Relaxed crystal structures

MgPdGa (Pnma), relaxed in r2SCAN:
{"group": "Pnma", "cell": {"a": 5.902, "b": 4.145, "c": 8.087}, "sites": [["Mg", "4c", 0.0527, 0.25, 0.1567], ["Ga", "4c", 0.1501, 0.25, 0.5291], ["Pd", "4c", 0.2646, 0.25, 0.8353]]}

Mg2Pd (Pnma), relaxed in r2SCAN:
{"group": "Pnma", "cell": {"a": 5.667, "b": 4.432, "c": 8.374}, "sites": [["Mg", "4c", 0.0561, 0.25, 0.2072], ["Mg", "4c", 0.1704, 0.25, 0.5602], ["Pd", "4c", 0.1901, 0.25, 0.8835]]}

Mg2Pt (Pnma), relaxed in r2SCAN:
{"group": "Pnma", "cell": {"a": 5.839, "b": 4.333, "c": 8.26}, "sites": [["Mg", "4c", 0.0464, 0.25, 0.203], ["Mg", "4c", 0.1716, 0.25, 0.5615], ["Pt", "4c", 0.2158, 0.25, 0.8845]]}

Mg2Pd (Pnma), relaxed in LDA:
{"group": "Pnma", "cell": {"a": 5.551, "b": 4.357, "c": 8.273}, "sites": [["Mg", "4c", 0.0605, 0.25, 0.2056], ["Mg", "4c", 0.171, 0.25, 0.5581], ["Pd", "4c", 0.19, 0.25, 0.8807]]}

Mg2Cu (Pnma), relaxed in LDA:
{"group": "Pnma", "cell": {"a": 5.692, "b": 4.307, "c": 8.122}, "sites": [["Mg", "4c", 0.0411, 0.25, 0.204], ["Mg", "4c", 0.1745, 0.25, 0.5623], ["Cu", "4c", 0.2144, 0.25, 0.8833]]}

Mg2Rh (Pnma), relaxed in r2SCAN:
{"group": "Pnma", "cell": {"a": 5.532, "b": 4.321, "c": 8.26}, "sites": [["Mg", "4c", 0.0685, 0.25, 0.2105], ["Mg", "4c", 0.1676, 0.25, 0.5599], ["Rh", "4c", 0.171, 0.25, 0.8854]]}

MgPdZn (Pnma), relaxed in r2SCAN:
{"group": "Pnma", "cell": {"a": 5.595, "b": 4.242, "c": 8.006}, "sites": [["Mg", "4c", 0.0819, 0.25, 0.1433], ["Zn", "4c", 0.1252, 0.25, 0.5008], ["Pd", "4c", 0.2368, 0.25, 0.8186]]}

MgPdCd (Pnma), relaxed in r2SCAN:
{"group": "Pnma", "cell": {"a": 5.416, "b": 4.552, "c": 8.557}, "sites": [["Mg", "4c", 0.1073, 0.25, 0.1794], ["Cd", "4c", 0.1605, 0.25, 0.5282], ["Pd", "4c", 0.1684, 0.25, 0.8511]]}

PdCd2 (Pnma), relaxed in LDA:
{"group": "Pnma", "cell": {"a": 5.318, "b": 4.528, "c": 8.465}, "sites": [["Cd", "4c", 0.1127, 0.25, 0.1875], ["Cd", "4c", 0.1663, 0.25, 0.531], ["Pd", "4c", 0.1751, 0.25, 0.8545]]}

PdZn2 (Pnma), relaxed in LDA:
{"group": "Pnma", "cell": {"a": 4.88, "b": 4.173, "c": 7.817}, "sites": [["Zn", "4c", 0.1559, 0.25, 0.1888], ["Zn", "4c", 0.1511, 0.25, 0.5235], ["Pd", "4c", 0.1485, 0.25, 0.8574]]}

Pd2Ga (Pnma), relaxed in LDA:
{"group": "Pnma", "cell": {"a": 5.424, "b": 4.001, "c": 7.694}, "sites": [["Pd", "4c", 0.0421, 0.25, 0.2094], ["Pd", "4c", 0.1641, 0.25, 0.5668], ["Ga", "4c", 0.2022, 0.25, 0.893]]}

PdCd2 (Pnma), relaxed in r2SCAN:
{"group": "Pnma", "cell": {"a": 5.506, "b": 4.596, "c": 8.622}, "sites": [["Cd", "4c", 0.0988, 0.25, 0.194], ["Cd", "4c", 0.1682, 0.25, 0.5388], ["Pd", "4c", 0.1787, 0.25, 0.8613]]}
